Relaxed surfaces of Ba4TiPd2O8 (Immm)

Miller indices refer to the conventional cell with roughly a = 3.9 Å, b = 4.0 Å, c = 29.3 Å. A slab's termination, or an adsorbate's site, needn't be the most stable one. Unless it was free, the lattice is the bulk crystal's, which may come from another functional.

A (001) slab (4 Ba, 8 O, 2 Pd and 1 Ti atoms), relaxed in r2SCAN with the first 9 atoms held:
15
Lattice="3.9256 0 0 0 4.075 0 0 0 27.8891" pbc="T T F"
O 0 0 6.654
Ba 1.963 2.038 6.76
O 0 2.038 8.579
Pd 0 0 8.667
O 0 0 10.735
Ba 1.963 2.038 10.714
Ti 0 0 12.695
O 1.963 0 12.695
O 0 2.038 12.695
O 0 0 14.65
Ba 1.963 2.038 14.678
Pd 0 0 16.717
O 0 2.038 16.812
Ba 1.963 2.038 18.628
O 0 0 18.731

A (001) slab with CO added as an adsorbate (16 Ba, 1 C, 33 O, 8 Pd and 4 Ti atoms), relaxed in r2SCAN with the first 36 atoms held:
62
Lattice="0 8.1501 0 -7.8513 -4.075 0 0 0 27.8891" pbc="T T F"
O -3.926 0 6.654
O 0 0 6.654
O -3.926 4.075 6.654
O 0 4.075 6.654
Ba -5.888 -2.038 6.76
Ba -5.888 2.038 6.76
Ba -1.963 2.038 6.76
Ba -1.963 6.113 6.76
O -3.926 -2.038 8.579
O -3.926 2.038 8.579
O 0 2.038 8.579
O 0 6.113 8.579
Pd -3.926 0 8.667
Pd 0 0 8.667
Pd -3.926 4.075 8.667
Pd 0 4.075 8.667
Ba -5.888 -2.038 10.714
O -3.926 0 10.735
O 0 0 10.735
Ba -5.888 2.038 10.714
Ba -1.963 2.038 10.714
O -3.926 4.075 10.735
O 0 4.075 10.735
Ba -1.963 6.113 10.714
O -3.926 -2.038 12.695
O -5.888 0 12.695
Ti -3.926 0 12.695
O -1.963 0 12.695
Ti 0 0 12.695
O -3.926 2.038 12.695
O 0 2.038 12.695
O -5.888 4.075 12.695
Ti -3.926 4.075 12.695
O -1.963 4.075 12.695
Ti 0 4.075 12.695
O 0 6.113 12.695
O -3.937 0.008 14.639
O -3.922 4.067 14.647
O -7.849 -4.071 14.654
Ba -5.886 -2.045 14.662
O -7.836 -0.004 14.663
Ba -5.895 2.046 14.703
Ba -1.978 2.031 14.684
Ba -1.951 6.119 14.678
Pd -7.85 -0.002 16.709
Pd -3.966 -0.005 16.702
Pd -0.019 0.007 16.743
Pd -3.958 4.079 16.714
O -3.73 6.112 16.725
O -7.695 2.04 16.918
O -4.119 2.038 16.869
O -0.254 2.039 16.857
Ba -5.866 -2.1 18.66
O -3.956 -0.04 18.702
Ba -2.136 1.955 18.713
O -4.024 4.119 18.724
Ba -2.051 6.216 18.714
O -0.043 0.029 18.753
Ba -5.879 2.108 18.769
O -0.387 4.07 18.787
C -0.076 4.03 20.106
O -6.733 -0.106 20.44

A (001) slab with CO added as an adsorbate (16 Ba, 1 C, 33 O, 8 Pd and 4 Ti atoms), relaxed in r2SCAN with the first 36 atoms held:
62
Lattice="0 8.1501 0 -7.8513 -4.075 0 0 0 27.8891" pbc="T T F"
O -3.926 0 6.654
O 0 0 6.654
O -3.926 4.075 6.654
O 0 4.075 6.654
Ba -5.888 -2.038 6.76
Ba -5.888 2.038 6.76
Ba -1.963 2.038 6.76
Ba -1.963 6.113 6.76
O -3.926 -2.038 8.579
O -3.926 2.038 8.579
O 0 2.038 8.579
O 0 6.113 8.579
Pd -3.926 0 8.667
Pd 0 0 8.667
Pd -3.926 4.075 8.667
Pd 0 4.075 8.667
Ba -5.888 -2.038 10.714
O -3.926 0 10.735
O 0 0 10.735
Ba -5.888 2.038 10.714
Ba -1.963 2.038 10.714
O -3.926 4.075 10.735
O 0 4.075 10.735
Ba -1.963 6.113 10.714
O -3.926 -2.038 12.695
O -5.888 0 12.695
Ti -3.926 0 12.695
O -1.963 0 12.695
Ti 0 0 12.695
O -3.926 2.038 12.695
O 0 2.038 12.695
O -5.888 4.075 12.695
Ti -3.926 4.075 12.695
O -1.963 4.075 12.695
Ti 0 4.075 12.695
O 0 6.113 12.695
O -0.008 8.125 14.642
Ba -5.871 -2.045 14.67
O -3.927 0.007 14.652
Ba -5.899 2.044 14.681
Ba -1.96 2.03 14.67
O -3.917 4.064 14.651
O -0.007 4.104 14.664
Ba -1.967 6.118 14.698
O -7.645 -2.043 16.684
Pd -3.969 -0.005 16.722
Pd -0.041 0.008 16.719
Pd -3.931 4.062 16.723
Pd -0.039 4.078 16.713
O -4.166 2.029 16.806
O -3.756 6.104 16.802
O -0.142 6.109 16.989
Ba -5.849 -2.133 18.667
O -3.995 -0.006 18.739
O -0.067 0.087 18.718
Ba -2.094 1.926 18.687
Ba -5.937 2.15 18.734
O -3.965 4.053 18.737
O -0.099 3.759 18.813
Ba -2.042 6.215 18.765
C -0.111 4.03 20.149
O -0.013 5.204 20.537

A (001) slab (16 Ba, 32 O, 8 Pd and 4 Ti atoms), relaxed in r2SCAN with the first 36 atoms held:
60
Lattice="0 8.1501 0 -7.8513 -4.075 0 0 0 27.8891" pbc="T T F"
O -3.926 0 6.654
O 0 0 6.654
O -3.926 4.075 6.654
O 0 4.075 6.654
Ba -5.888 -2.038 6.76
Ba -5.888 2.038 6.76
Ba -1.963 2.038 6.76
Ba -1.963 6.113 6.76
O -3.926 -2.038 8.579
O -3.926 2.038 8.579
O 0 2.038 8.579
O 0 6.113 8.579
Pd -3.926 0 8.667
Pd 0 0 8.667
Pd -3.926 4.075 8.667
Pd 0 4.075 8.667
Ba -5.888 -2.038 10.714
O -3.926 0 10.735
O 0 0 10.735
Ba -5.888 2.038 10.714
Ba -1.963 2.038 10.714
O -3.926 4.075 10.735
O 0 4.075 10.735
Ba -1.963 6.113 10.714
O -3.926 -2.038 12.695
O -5.888 0 12.695
Ti -3.926 0 12.695
O -1.963 0 12.695
Ti 0 0 12.695
O -3.926 2.038 12.695
O 0 2.038 12.695
O -5.888 4.075 12.695
Ti -3.926 4.075 12.695
O -1.963 4.075 12.695
Ti 0 4.075 12.695
O 0 6.113 12.695
O -7.847 -4.073 14.652
Ba -5.886 -2.038 14.656
O -3.935 0.01 14.653
Ba -5.887 2.039 14.692
Ba -1.978 2.038 14.669
O -3.934 4.064 14.652
O -0.001 4.072 14.653
Ba -1.945 6.113 14.664
Pd -3.95 -0.006 16.729
Pd -0.005 0.007 16.729
Pd -3.949 4.084 16.73
Pd -0.006 4.071 16.73
O -3.715 6.114 16.7
O -7.664 2.039 16.832
O -0.241 2.039 16.767
O -4.08 2.038 16.893
Ba -5.905 -2.036 18.594
Ba -1.941 6.116 18.627
O -3.956 -0.048 18.746
O -0.016 0.029 18.745
Ba -5.903 2.038 18.703
Ba -2.014 2.041 18.651
O -0.016 4.048 18.746
O -3.957 4.139 18.745

A (001) slab (16 Ba, 32 O, 8 Pd and 4 Ti atoms), relaxed in HSE06+D4 with the first 36 atoms held:
60
Lattice="0 8.1501 0 -7.8513 -4.075 0 0 0 27.8891" pbc="T T F"
O -3.926 0 6.654
O 0 0 6.654
O -3.926 4.075 6.654
O 0 4.075 6.654
Ba -5.888 -2.038 6.76
Ba -5.888 2.038 6.76
Ba -1.963 2.038 6.76
Ba -1.963 6.113 6.76
O -3.926 -2.038 8.579
O -3.926 2.038 8.579
O 0 2.038 8.579
O 0 6.113 8.579
Pd -3.926 0 8.667
Pd 0 0 8.667
Pd -3.926 4.075 8.667
Pd 0 4.075 8.667
Ba -5.888 -2.038 10.714
O -3.926 0 10.735
O 0 0 10.735
Ba -5.888 2.038 10.714
Ba -1.963 2.038 10.714
O -3.926 4.075 10.735
O 0 4.075 10.735
Ba -1.963 6.113 10.714
O -3.926 -2.038 12.695
O -5.888 0 12.695
Ti -3.926 0 12.695
O -1.963 0 12.695
Ti 0 0 12.695
O -3.926 2.038 12.695
O 0 2.038 12.695
O -5.888 4.075 12.695
Ti -3.926 4.075 12.695
O -1.963 4.075 12.695
Ti 0 4.075 12.695
O 0 6.113 12.695
Ba -5.888 -2.038 14.628
O -3.926 0 14.612
O 0 0 14.612
Ba -5.888 2.038 14.628
Ba -1.963 2.038 14.628
O -3.926 4.075 14.612
O 0 4.075 14.612
Ba -1.963 6.113 14.628
O -3.926 -2.038 16.74
Pd -3.926 0 16.664
Pd 0 0 16.664
O -3.926 2.038 16.74
O 0 2.038 16.74
Pd -3.926 4.075 16.664
Pd 0 4.075 16.664
O 0 6.113 16.74
Ba -5.888 -2.038 18.542
Ba -5.888 2.038 18.542
Ba -1.963 2.038 18.542
Ba -1.963 6.113 18.542
O -3.926 0 18.652
O 0 0 18.652
O -3.926 4.075 18.652
O 0 4.075 18.652
